Relaxed surfaces of CaIn2O4 (Fd-3m)

Miller indices refer to the conventional cell with roughly a = 9.2 Å. A slab's termination, or an adsorbate's site, needn't be the most stable one. Unless it was free, the lattice is the bulk crystal's, which may come from another functional.

A (100) slab (12 Ca, 24 In and 48 O atoms), relaxed in r2SCAN:
84
Lattice="9.2792 0 0 0 9.2792 0 0 0 28.9387" pbc="T T F"
Ca 8.902 0.366 8.276
O 2.196 0.256 8.527
O 9.011 7.071 8.53
O 4.359 2.087 8.55
O 7.184 4.91 8.57
O 0.078 2.505 8.719
O 6.763 9.195 8.722
In 4.464 0.033 8.764
In 2.297 2.384 8.756
O 2.048 4.525 8.803
In 9.238 4.803 8.772
In 6.885 6.974 8.765
O 4.744 7.224 8.801
Ca 5.784 3.481 9.579
Ca 1.37 7.897 9.788
O 9.128 0.136 10.827
In 6.89 0.054 10.949
In 9.228 2.37 10.947
O 2.128 2.467 10.913
O 0.129 4.552 10.925
O 6.796 7.152 10.922
O 4.708 9.15 10.918
In 2.353 4.614 10.988
In 4.647 6.929 10.987
O 7.047 2.235 11.068
O 4.559 4.725 11.081
O 2.508 6.755 11.195
Ca 3.439 1.185 12.166
Ca 8.06 5.804 12.156
O 7.12 0.13 13.115
O 9.151 2.142 13.116
O 2.488 4.724 13.2
O 4.538 6.794 13.201
In 0.008 9.241 13.197
In 6.97 2.323 13.279
In 4.675 4.618 13.285
In 2.338 6.914 13.333
O 4.794 2.432 13.406
O 0.126 7.068 13.397
O 2.163 9.105 13.382
O 6.852 4.489 13.476
Ca 1.117 3.475 14.44
Ca 5.835 8.115 14.444
O 0.1 9.129 15.407
O 6.826 2.429 15.487
O 4.789 4.466 15.502
O 2.158 7.072 15.477
In 4.614 2.275 15.55
In 9.261 6.962 15.604
In 2.276 9.257 15.599
O 4.464 0.085 15.684
O 2.413 2.154 15.682
In 6.943 4.602 15.686
O 9.111 4.77 15.768
O 7.08 6.782 15.768
Ca 8.171 1.164 16.727
Ca 3.513 5.825 16.717
O 4.444 2.115 17.688
O 2.393 0.086 17.802
O 9.184 6.875 17.815
In 2.305 2.289 17.896
In 0.062 4.693 17.935
In 7.003 7.01 17.936
In 4.599 9.254 17.895
O 0.156 2.512 17.961
O 2.244 4.511 17.966
O 4.824 7.106 17.97
O 6.823 9.191 17.958
O 7.103 4.776 18.056
Ca 5.582 3.258 19.095
Ca 1.168 8.121 19.305
In 6.993 0.163 20.111
In 0.067 2.335 20.118
O 2.208 2.585 20.082
In 2.488 4.673 20.119
In 4.655 7.023 20.127
O 4.904 9.165 20.081
O 0.189 4.555 20.162
O 6.874 7.144 20.165
O 9.047 0.271 20.313
O 2.593 6.726 20.333
O 7.22 2.432 20.353
O 4.756 4.896 20.356
Ca 7.329 5.005 20.607
